Relaxed structures: Pbcm CaNb2O4(010) on I4/mmm RbAgO(100)

2 cells of CaNb2O4(010) on 1 of RbAgO(100), with [001] along [001]; the film is strained by −1.3% and −1.5% in the plane and +0.5% along its normal. The learned potential PET-MAD placed the film on the substrate, for up to three pairs of terminations. DFT then relaxed up to 6 Å on each side of the interface, with the rest of the substrate held and the rest of the film rigid, and the same atoms of each slab alone.

The interface (16 Ag, 16 Ca, 32 Nb, 80 O and 16 Rb atoms), relaxed in r2SCAN+rVV10:
160
Lattice="5.7457 0 0 0 9.9676 0 0 0 60.48" pbc="T T F"
Rb 2.872 4.982 7.373
O 0.001 4.987 7.725
Ag 0.002 3.524 9.141
Ag 5.742 6.453 9.136
Rb 2.875 1.856 10.577
O 0.001 2.109 10.608
O 5.743 7.859 10.612
Rb 2.868 8.106 10.583
Ag 0 3.533 12.065
Ag 5.743 6.436 12.067
Rb 5.745 -0.001 12.331
O 2.87 0 12.622
O 5.743 4.984 13.507
Rb 2.873 4.984 13.673
Ag 2.873 1.453 14.08
Ag 2.873 8.514 14.08
O 2.873 2.893 15.533
Rb 0 3.123 15.533
Rb 0 6.844 15.533
O 2.873 7.074 15.533
Ag 2.873 1.453 16.987
Ag 2.873 8.514 16.987
Rb 2.873 4.984 17.394
O 0 4.984 17.624
O 2.873 0 18.427
Rb 0 0 18.657
Ag 0 3.53 19.064
Ag 0 6.437 19.064
Rb 2.873 1.86 20.517
O 0 2.091 20.517
O 0 7.877 20.517
Rb 2.873 8.107 20.517
Ag 0 3.53 21.971
Ag 0 6.437 21.971
Rb 0.004 0.006 22.347
O 2.877 0.039 22.545
O 0.003 4.974 23.425
Rb 2.876 4.867 23.705
Ag 2.88 8.482 23.895
Ag 2.88 1.4 24.069
O 2.882 7.009 25.29
Rb 0.008 6.819 25.449
Rb 0.008 3.102 25.497
O 2.883 2.783 25.575
Ag 2.882 8.388 26.754
Ag 2.883 1.351 27.003
O 2.883 9.732 28.298
Rb 0.011 0.098 29.024
Ca 2.886 3.037 29.798
Ca 2.886 8.053 29.783
O 0.014 1.396 31.323
O 2.887 1.405 31.255
O 1.458 3.857 31.25
O 4.315 3.857 31.25
O 0.014 6.385 31.315
O 2.887 6.376 31.259
O 1.438 8.86 31.259
O 4.335 8.86 31.259
Nb 0.014 4.722 32.54
Nb 2.887 4.715 32.537
Nb 2.887 9.703 32.541
Nb 1.446 2.21 32.583
Nb 4.327 2.21 32.583
Nb 1.442 7.188 32.573
Nb 4.331 7.188 32.572
Nb 0.014 9.705 32.578
O 2.887 6.355 33.845
O 0.013 1.382 33.885
O 2.887 1.374 33.855
O 1.461 3.895 33.902
O 4.313 3.895 33.902
O 0.013 6.358 33.87
O 1.467 8.873 33.909
O 4.306 8.873 33.909
Ca 0.015 2.962 35.497
Ca 0.015 7.946 35.497
Ca 2.888 4.881 35.576
Ca 2.888 9.865 35.576
O 0.032 1.478 37.243
O 2.89 1.471 37.204
O 1.435 3.953 37.18
O 4.354 3.955 37.176
O 0.032 6.462 37.243
O 2.89 6.455 37.204
O 1.435 8.937 37.18
O 4.354 8.939 37.176
Nb 1.459 0.646 38.524
Nb 4.332 0.646 38.518
Nb 2.899 3.123 38.482
Nb 1.459 5.63 38.524
Nb 4.332 5.63 38.518
Nb 2.899 8.107 38.482
Nb 0.026 3.123 38.56
Nb 0.026 8.107 38.56
O 0.018 1.47 39.838
O 2.904 1.479 39.798
O 0.018 6.454 39.838
O 2.904 6.463 39.798
O 1.482 3.957 39.866
O 4.309 3.952 39.862
O 1.482 8.941 39.866
O 4.309 8.936 39.862
Ca 2.89 2.96 41.545
Ca 0.016 4.879 41.466
Ca 2.89 7.944 41.545
Ca 0.016 9.863 41.466
O 1.425 3.884 43.148
O 1.425 8.868 43.148
O 0.001 1.379 43.213
O 2.888 1.388 43.176
O 4.344 3.887 43.151
O 0.001 6.363 43.213
O 2.888 6.372 43.176
O 4.344 8.871 43.151
Nb 1.446 2.212 44.489
Nb 4.318 2.211 44.494
Nb 0.007 4.72 44.53
Nb 2.88 4.72 44.452
Nb 1.446 7.196 44.489
Nb 4.318 7.195 44.494
Nb 0.007 9.704 44.53
Nb 2.88 9.704 44.452
O 0.015 1.389 45.807
O 2.876 1.379 45.769
O 1.47 3.89 45.831
O 4.297 3.885 45.834
O 0.015 6.373 45.807
O 2.876 6.362 45.769
O 1.47 8.874 45.831
O 4.297 8.869 45.834
Ca 0.015 2.962 47.436
Ca 0.015 7.946 47.436
Ca 2.888 4.881 47.516
Ca 2.888 9.865 47.516
O 2.891 1.492 49.137
O 1.446 3.939 49.112
O 4.333 3.938 49.113
O 2.891 6.476 49.137
O 1.446 8.923 49.112
O 4.333 8.922 49.113
O 0.018 1.463 49.15
O 0.018 6.447 49.15
Nb 1.462 0.644 50.434
Nb 4.319 0.644 50.434
Nb 1.462 5.628 50.434
Nb 4.319 5.628 50.434
Nb 0.018 3.116 50.468
Nb 2.889 3.104 50.464
Nb 0.018 8.1 50.468
Nb 2.889 8.088 50.464
O 2.891 1.444 51.695
O 2.891 6.428 51.695
O 0.018 1.478 51.773
O 1.466 3.956 51.761
O 4.317 3.956 51.758
O 0.018 6.462 51.773
O 1.466 8.94 51.761
O 4.317 8.94 51.758
Ca 0.019 4.788 53.142
Ca 0.019 9.772 53.142

The slab of I4/mmm RbAgO(100) alone (16 Ag, 16 O and 16 Rb atoms), relaxed in r2SCAN+rVV10:
48
Lattice="5.7457 0 0 0 9.9676 0 0 0 34.56" pbc="T T F"
Rb 2.872 4.982 6.615
O 0.001 4.987 6.967
Ag 0.002 3.524 8.383
Ag 5.742 6.453 8.379
Rb 2.875 1.856 9.82
Rb 2.868 8.106 9.825
O 0.001 2.109 9.85
O 5.743 7.859 9.854
Ag 0 3.533 11.307
Ag 5.743 6.436 11.31
Rb 5.745 -0.001 11.573
O 2.87 0 11.864
O 5.743 4.984 12.75
Rb 2.873 4.984 12.915
Ag 2.873 1.453 13.322
Ag 2.873 8.514 13.322
O 2.873 2.893 14.776
Rb 0 3.123 14.776
Rb 0 6.844 14.776
O 2.873 7.074 14.776
Ag 2.873 1.453 16.229
Ag 2.873 8.514 16.229
Rb 2.873 4.984 16.636
O 0 4.984 16.866
O 2.873 0 17.669
Rb 0 0 17.899
Ag 0 3.53 18.306
Ag 0 6.437 18.306
Rb 2.873 1.86 19.759
O 0 2.091 19.759
O 0 7.877 19.759
Rb 2.873 8.107 19.759
Ag 0 3.53 21.213
Ag 0 6.437 21.213
Rb 0 0 21.595
O 2.873 -0.001 21.791
O 0.002 4.984 22.668
Rb 2.876 4.983 22.976
Ag 2.876 1.441 23.243
Ag 2.874 8.525 23.243
O 2.88 2.861 24.704
Rb 0.008 3.098 24.677
Rb 0.003 6.867 24.679
O 2.874 7.104 24.703
Ag 2.89 1.44 26.163
Ag 2.887 8.524 26.163
O 2.9 9.966 27.601
Rb 0.023 -0.001 27.966

The strained slab of Pbcm CaNb2O4(010) alone (16 Ca, 32 Nb and 64 O atoms), relaxed in r2SCAN+rVV10:
112
Lattice="5.7457 0 0 0 9.9676 0 0 0 38.4" pbc="T T F"
Ca 2.888 3.024 7.542
Ca 2.888 8.008 7.542
O 2.888 1.374 8.937
O 1.457 3.843 8.946
O 4.318 3.843 8.946
O 2.888 6.358 8.937
O 1.457 8.827 8.946
O 4.318 8.827 8.946
O 0.015 1.374 9.016
O 0.015 6.358 9.016
Nb 0.015 4.701 10.24
Nb 2.888 4.694 10.236
Nb 0.015 9.685 10.24
Nb 2.888 9.678 10.236
Nb 1.442 2.183 10.27
Nb 4.333 2.183 10.27
Nb 1.442 7.167 10.27
Nb 4.333 7.167 10.27
O 2.888 1.352 11.543
O 2.888 6.336 11.544
O 0.015 1.352 11.569
O 1.462 3.87 11.596
O 4.313 3.87 11.596
O 0.015 6.336 11.569
O 1.462 8.854 11.596
O 4.313 8.854 11.596
Ca 0.016 2.94 13.191
Ca 0.016 7.923 13.191
Ca 2.889 4.858 13.27
Ca 2.889 9.842 13.27
O 2.891 1.448 14.898
O 0.033 1.456 14.937
O 1.436 3.93 14.873
O 4.356 3.933 14.87
O 0.033 6.439 14.937
O 2.891 6.432 14.898
O 1.436 8.914 14.873
O 4.356 8.916 14.87
Nb 1.46 0.623 16.218
Nb 4.333 0.623 16.212
Nb 2.9 3.1 16.176
Nb 1.46 5.607 16.218
Nb 4.333 5.607 16.212
Nb 2.9 8.084 16.176
Nb 0.027 3.1 16.254
Nb 0.027 8.084 16.254
O 0.019 1.447 17.532
O 2.905 1.456 17.492
O 0.019 6.431 17.532
O 2.905 6.44 17.492
O 1.483 3.934 17.56
O 4.31 3.929 17.556
O 1.483 8.918 17.56
O 4.31 8.913 17.556
Ca 2.891 2.937 19.239
Ca 0.018 4.856 19.16
Ca 2.891 7.921 19.239
Ca 0.018 9.84 19.16
O 1.426 3.861 20.842
O 4.345 3.864 20.845
O 1.426 8.845 20.842
O 4.345 8.848 20.845
O 0.002 1.357 20.907
O 2.889 1.365 20.869
O 0.002 6.34 20.907
O 2.889 6.349 20.869
Nb 2.881 4.697 22.146
Nb 2.881 9.681 22.146
Nb 1.447 2.189 22.183
Nb 4.319 2.188 22.188
Nb 0.008 4.697 22.224
Nb 1.447 7.173 22.183
Nb 4.319 7.172 22.188
Nb 0.008 9.681 22.224
O 0.016 1.366 23.5
O 2.877 1.356 23.463
O 1.471 3.868 23.525
O 4.298 3.862 23.528
O 2.877 6.34 23.463
O 0.016 6.35 23.5
O 4.298 8.846 23.528
O 1.471 8.851 23.525
Ca 0.016 2.94 25.13
Ca 0.016 7.923 25.13
Ca 2.889 4.858 25.209
Ca 2.889 9.842 25.209
O 0.019 1.44 26.844
O 2.892 1.469 26.831
O 1.447 3.917 26.806
O 4.335 3.916 26.806
O 0.019 6.424 26.844
O 2.892 6.453 26.831
O 1.447 8.9 26.806
O 4.335 8.899 26.806
Nb 1.463 0.621 28.128
Nb 4.32 0.621 28.128
Nb 1.463 5.605 28.128
Nb 4.32 5.605 28.128
Nb 0.019 3.094 28.162
Nb 2.89 3.081 28.158
Nb 0.019 8.077 28.162
Nb 2.89 8.065 28.158
O 2.892 1.421 29.389
O 2.892 6.405 29.389
O 0.019 1.456 29.467
O 1.467 3.933 29.454
O 4.318 3.933 29.452
O 0.019 6.439 29.467
O 1.467 8.917 29.454
O 4.318 8.917 29.452
Ca 0.02 4.765 30.836
Ca 0.02 9.749 30.836

The interface (16 Ag, 16 Ca, 32 Nb, 80 O and 16 Rb atoms), relaxed in r2SCAN+rVV10:
160
Lattice="5.7457 0 0 0 9.9676 0 0 0 60.48" pbc="T T F"
Rb 2.872 4.982 7.281
O 0.001 4.987 7.633
Ag 0.002 3.524 9.049
Ag 5.742 6.453 9.044
Rb 2.875 1.856 10.485
O 0.001 2.109 10.516
O 5.743 7.859 10.52
Rb 2.868 8.106 10.491
Ag 0 3.533 11.973
Ag 5.743 6.436 11.975
Rb 5.745 -0.001 12.239
O 2.87 0 12.53
O 5.743 4.984 13.415
Rb 2.873 4.984 13.581
Ag 2.873 1.453 13.988
Ag 2.873 8.514 13.988
O 2.873 2.893 15.441
Rb 0 3.123 15.441
Rb 0 6.844 15.441
O 2.873 7.074 15.441
Ag 2.873 1.453 16.895
Ag 2.873 8.514 16.895
Rb 2.873 4.984 17.302
O 0 4.984 17.532
O 2.873 0 18.334
Rb 0 0 18.565
Ag 0 3.53 18.972
Ag 0 6.437 18.972
Rb 2.873 1.86 20.425
O 0 2.091 20.425
O 0 7.877 20.425
Rb 2.873 8.107 20.425
Ag 0 3.53 21.878
Ag 0 6.437 21.878
Rb 5.744 9.96 22.256
O 2.872 9.927 22.448
O 5.739 4.994 23.333
Rb 2.863 5.1 23.614
Ag 2.876 1.482 23.8
Ag 2.856 8.567 23.974
O 2.881 2.952 25.196
Rb 5.739 3.153 25.356
Rb 5.712 6.869 25.408
O 2.84 7.187 25.483
Ag 2.832 1.571 26.659
Ag 2.8 8.617 26.914
O 2.762 0.234 28.214
Rb 5.636 9.926 28.991
Ca 2.754 1.934 29.659
Ca 2.753 6.934 29.683
O 1.353 1.108 31.212
O 4.147 1.108 31.213
O 2.749 3.561 31.23
O 5.622 3.584 31.226
O 1.369 6.107 31.218
O 4.13 6.106 31.219
O 2.749 8.53 31.231
O 5.622 8.566 31.226
Nb 5.622 1.935 32.466
Nb 1.303 4.409 32.486
Nb 4.196 4.409 32.487
Nb 5.622 6.912 32.463
Nb 1.305 9.394 32.504
Nb 4.193 9.394 32.504
Nb 2.749 1.94 32.588
Nb 2.749 6.922 32.6
O 2.749 3.614 33.818
O 5.622 3.57 33.773
O 5.622 8.549 33.781
O 2.749 8.597 33.831
O 1.28 1.099 33.865
O 4.219 1.099 33.865
O 1.277 6.077 33.863
O 4.222 6.077 33.864
Ca 2.75 0.182 35.447
Ca 2.75 5.166 35.447
Ca 5.623 2.101 35.526
Ca 5.623 7.085 35.526
O 1.344 1.175 37.125
O 4.17 1.173 37.129
O 1.344 6.159 37.125
O 4.17 6.157 37.129
O 2.767 3.682 37.192
O 5.626 3.675 37.154
O 2.767 8.666 37.192
O 5.626 8.658 37.154
Nb 5.634 0.343 38.432
Nb 5.634 5.327 38.432
Nb 2.761 0.343 38.51
Nb 1.322 2.85 38.468
Nb 4.194 2.85 38.473
Nb 2.761 5.327 38.51
Nb 1.322 7.833 38.468
Nb 4.194 7.834 38.473
O 5.639 3.683 39.748
O 5.639 8.666 39.748
O 1.299 1.172 39.812
O 4.217 1.177 39.815
O 2.753 3.674 39.787
O 1.299 6.156 39.812
O 4.217 6.161 39.815
O 2.753 8.657 39.787
Ca 2.752 2.099 41.416
Ca 2.752 7.083 41.416
Ca 5.625 0.18 41.495
Ca 5.625 5.164 41.495
O 1.334 1.107 43.101
O 4.16 1.104 43.098
O 5.623 3.592 43.125
O 1.334 6.091 43.101
O 4.16 6.088 43.098
O 5.623 8.576 43.125
O 2.736 3.583 43.163
O 2.736 8.567 43.163
Nb 5.615 1.94 44.402
Nb 1.308 4.415 44.444
Nb 4.181 4.416 44.438
Nb 5.615 6.924 44.402
Nb 1.308 9.398 44.444
Nb 4.181 9.399 44.438
Nb 2.742 1.94 44.48
Nb 2.742 6.924 44.48
O 5.611 3.583 45.719
O 5.611 8.566 45.719
O 1.287 1.105 45.784
O 4.205 1.11 45.781
O 2.75 3.593 45.756
O 1.287 6.089 45.784
O 4.205 6.094 45.781
O 2.75 8.577 45.756
Ca 2.75 0.182 47.386
Ca 2.75 5.166 47.386
Ca 5.623 2.101 47.465
Ca 5.623 7.085 47.465
O 1.354 1.186 49.05
O 4.15 1.186 49.05
O 1.354 6.17 49.05
O 4.15 6.17 49.05
O 5.626 3.647 49.089
O 2.752 3.685 49.145
O 5.626 8.631 49.089
O 2.752 8.669 49.145
Nb 5.625 0.337 50.309
Nb 5.625 5.321 50.309
Nb 1.327 2.849 50.426
Nb 4.177 2.848 50.425
Nb 1.327 7.833 50.426
Nb 4.177 7.832 50.425
Nb 2.751 0.341 50.455
Nb 2.751 5.325 50.455
O 1.266 1.156 51.683
O 4.24 1.156 51.682
O 2.753 3.679 51.692
O 5.626 3.704 51.692
O 1.266 6.14 51.683
O 4.24 6.14 51.682
O 2.753 8.663 51.692
O 5.626 8.688 51.692
Ca 5.623 0.352 53.231
Ca 5.623 5.336 53.231

The strained slab of Pbcm CaNb2O4(010) alone (16 Ca, 32 Nb and 64 O atoms), relaxed in r2SCAN+rVV10:
112
Lattice="5.7457 0 0 0 9.9676 0 0 0 38.4" pbc="T T F"
Ca 2.737 1.944 7.5
Ca 2.737 6.925 7.499
O 1.358 1.13 8.995
O 4.116 1.13 8.995
O 2.737 3.558 8.995
O 5.61 3.6 9.007
O 1.358 6.111 8.997
O 4.116 6.111 8.997
O 2.737 8.541 8.992
O 5.61 8.582 9.004
Nb 5.61 1.945 10.235
Nb 5.61 6.929 10.236
Nb 1.288 4.42 10.268
Nb 4.185 4.42 10.268
Nb 1.288 9.403 10.264
Nb 4.186 9.403 10.264
Nb 2.737 1.949 10.379
Nb 2.737 6.933 10.38
O 1.264 1.104 11.639
O 4.21 1.104 11.639
O 2.737 3.627 11.6
O 5.61 3.577 11.553
O 1.264 6.09 11.642
O 4.21 6.09 11.642
O 2.737 8.613 11.596
O 5.61 8.561 11.55
Ca 2.738 0.191 13.223
Ca 2.738 5.174 13.223
Ca 5.611 2.109 13.302
Ca 5.611 7.093 13.302
O 1.332 1.184 14.901
O 4.158 1.181 14.905
O 5.613 3.683 14.93
O 1.332 6.167 14.901
O 4.158 6.165 14.905
O 5.613 8.667 14.93
O 2.755 3.69 14.968
O 2.755 8.674 14.968
Nb 5.622 0.351 16.208
Nb 1.309 2.858 16.244
Nb 4.182 2.858 16.249
Nb 5.622 5.335 16.208
Nb 1.309 7.842 16.244
Nb 4.182 7.842 16.249
Nb 2.749 0.351 16.285
Nb 2.749 5.335 16.285
O 5.627 3.691 17.524
O 5.627 8.675 17.524
O 1.287 1.18 17.588
O 4.205 1.185 17.591
O 2.74 3.682 17.563
O 1.287 6.164 17.588
O 4.205 6.169 17.591
O 2.74 8.666 17.563
Ca 2.739 2.107 19.192
Ca 2.739 7.091 19.192
Ca 5.612 0.189 19.271
Ca 5.612 5.172 19.271
O 1.321 1.115 20.877
O 4.148 1.113 20.874
O 2.724 3.591 20.939
O 5.61 3.6 20.901
O 1.321 6.099 20.877
O 4.148 6.096 20.874
O 2.724 8.575 20.939
O 5.61 8.584 20.901
Nb 5.603 1.948 22.178
Nb 1.296 4.423 22.22
Nb 4.169 4.424 22.214
Nb 5.603 6.932 22.178
Nb 1.296 9.407 22.22
Nb 4.169 9.408 22.214
Nb 2.73 1.948 22.256
Nb 2.73 6.932 22.256
O 2.738 3.601 23.532
O 5.599 3.591 23.495
O 2.738 8.585 23.532
O 5.599 8.575 23.495
O 1.275 1.113 23.56
O 4.193 1.119 23.557
O 1.275 6.097 23.56
O 4.193 6.102 23.557
Ca 2.738 0.191 25.162
Ca 5.611 2.109 25.241
Ca 2.738 5.174 25.162
Ca 5.611 7.093 25.241
O 1.342 1.195 26.826
O 4.138 1.194 26.826
O 1.342 6.178 26.826
O 4.138 6.178 26.826
O 2.739 3.694 26.921
O 5.613 3.656 26.865
O 5.613 8.639 26.865
O 2.739 8.677 26.921
Nb 5.613 0.345 28.085
Nb 5.613 5.329 28.085
Nb 2.739 0.349 28.231
Nb 1.314 2.857 28.202
Nb 4.165 2.857 28.201
Nb 2.739 5.333 28.231
Nb 1.314 7.841 28.202
Nb 4.165 7.841 28.201
O 1.253 1.164 29.459
O 4.227 1.164 29.458
O 2.741 3.687 29.468
O 5.614 3.712 29.468
O 1.253 6.148 29.459
O 4.227 6.148 29.458
O 2.741 8.671 29.468
O 5.614 8.696 29.468
Ca 5.611 0.36 31.007
Ca 5.611 5.344 31.007
